Relaxed surfaces of Hf6C5N (C2/m)

Miller indices refer to the conventional cell with roughly a = 5.7 Å, b = 9.8 Å, c = 5.7 Å, beta = 109.5°. A slab's termination, or an adsorbate's site, needn't be the most stable one. Unless it was free, the lattice is the bulk crystal's, which may come from another functional.

A (131) slab (25 C, 30 Hf and 5 N atoms), relaxed in r2SCAN:
60
Lattice="7.3104 0 0 2.9223 8.7703 0 0 0 24.2587" pbc="T T F"
C 2.931 1.459 7.518
C 5.84 2.928 7.512
C 8.774 4.394 7.507
C 7.308 7.307 7.518
C 2.919 8.762 7.517
Hf 5.113 0.731 7.615
Hf 0.737 2.195 7.589
Hf 3.653 3.656 7.606
Hf 6.577 5.119 7.605
N 4.388 5.847 7.556
Hf 2.193 6.574 7.607
Hf 5.118 8.038 7.609
N 5.119 0.73 9.782
Hf 2.914 1.467 9.844
C 8.039 2.193 9.802
Hf 5.858 2.934 9.842
C 3.651 3.654 9.801
Hf 1.461 4.384 9.847
C 6.58 5.116 9.801
C 2.192 6.579 9.801
Hf 7.302 7.296 9.846
C 5.118 8.04 9.802
Hf 2.931 8.769 9.842
Hf 4.383 5.846 9.857
C 0 0 12.129
Hf 5.117 0.731 12.135
C 2.924 1.462 12.127
Hf 8.035 2.182 12.128
C 5.849 2.923 12.121
Hf 3.663 3.651 12.128
N 1.461 4.385 12.129
Hf 6.57 5.119 12.131
C 4.383 5.847 12.138
Hf 2.197 6.588 12.131
C 7.309 7.308 12.131
Hf 5.116 8.04 12.123
Hf 7.302 0.001 14.417
Hf 2.93 1.474 14.412
Hf 5.85 2.924 14.401
Hf 1.461 4.386 14.412
Hf 4.375 5.836 14.417
Hf 7.319 7.304 14.415
C 5.114 0.73 14.457
C 0.73 2.192 14.458
C 3.653 3.654 14.458
C 6.581 5.117 14.458
C 2.194 6.578 14.456
N 5.113 8.04 14.477
Hf 5.115 0.732 16.649
Hf 5.12 8.039 16.644
C 0.003 0.008 16.742
C 2.925 1.463 16.741
Hf 8.04 2.197 16.652
N 5.845 2.923 16.702
Hf 3.656 3.652 16.654
Hf 6.58 5.114 16.653
C 4.392 5.842 16.747
Hf 9.496 6.575 16.67
C 7.302 7.312 16.741
C 1.459 4.376 16.751

A (10-1) slab (25 C, 30 Hf and 5 N atoms), relaxed in r2SCAN:
60
Lattice="6.5393 0 0 0 9.8078 0 0 0 24.2623" pbc="T T F"
C 1.641 1.642 7.518
C 4.899 1.644 7.516
C 1.634 4.904 7.507
C 1.641 8.166 7.518
C 4.899 8.164 7.516
Hf 0.006 0 7.595
Hf 3.263 0 7.613
Hf 0 3.27 7.606
Hf 3.269 3.27 7.608
N 4.907 4.904 7.552
Hf 0 6.538 7.606
Hf 3.269 6.538 7.608
C 0 0 9.807
N 3.27 0 9.781
Hf 1.627 1.641 9.845
Hf 4.913 1.64 9.844
C 0.001 3.271 9.801
C 3.269 3.269 9.804
C 0.001 6.537 9.801
C 3.269 6.539 9.804
Hf 1.627 8.167 9.845
Hf 4.913 8.168 9.844
Hf 1.633 4.904 9.851
Hf 4.907 4.904 9.859
Hf 3.272 0 12.141
Hf 6.537 0 12.121
C 1.635 1.639 12.131
C 4.904 1.632 12.131
Hf 3.276 3.26 12.129
Hf 6.533 3.26 12.133
N 1.635 4.904 12.131
C 4.904 4.904 12.131
Hf 3.276 6.547 12.129
Hf 6.533 6.547 12.133
C 1.635 8.169 12.131
C 4.904 8.176 12.131
Hf 1.643 1.641 14.417
Hf 4.896 1.64 14.419
Hf 1.637 4.904 14.411
Hf 4.902 4.904 14.404
Hf 1.643 8.167 14.417
Hf 4.896 8.168 14.419
N 0 0 14.481
C 3.27 0 14.455
C 0.001 3.269 14.459
C 3.268 3.271 14.461
C 0.001 6.539 14.459
C 3.268 6.537 14.461
Hf 0.006 0 16.649
Hf 3.264 0 16.668
C 1.629 1.642 16.744
C 4.909 1.644 16.746
Hf 0 3.27 16.654
Hf 3.269 3.27 16.657
N 4.902 4.904 16.711
Hf 0 6.538 16.654
Hf 3.269 6.538 16.657
C 1.629 8.166 16.744
C 4.909 8.164 16.746
C 1.636 4.904 16.756
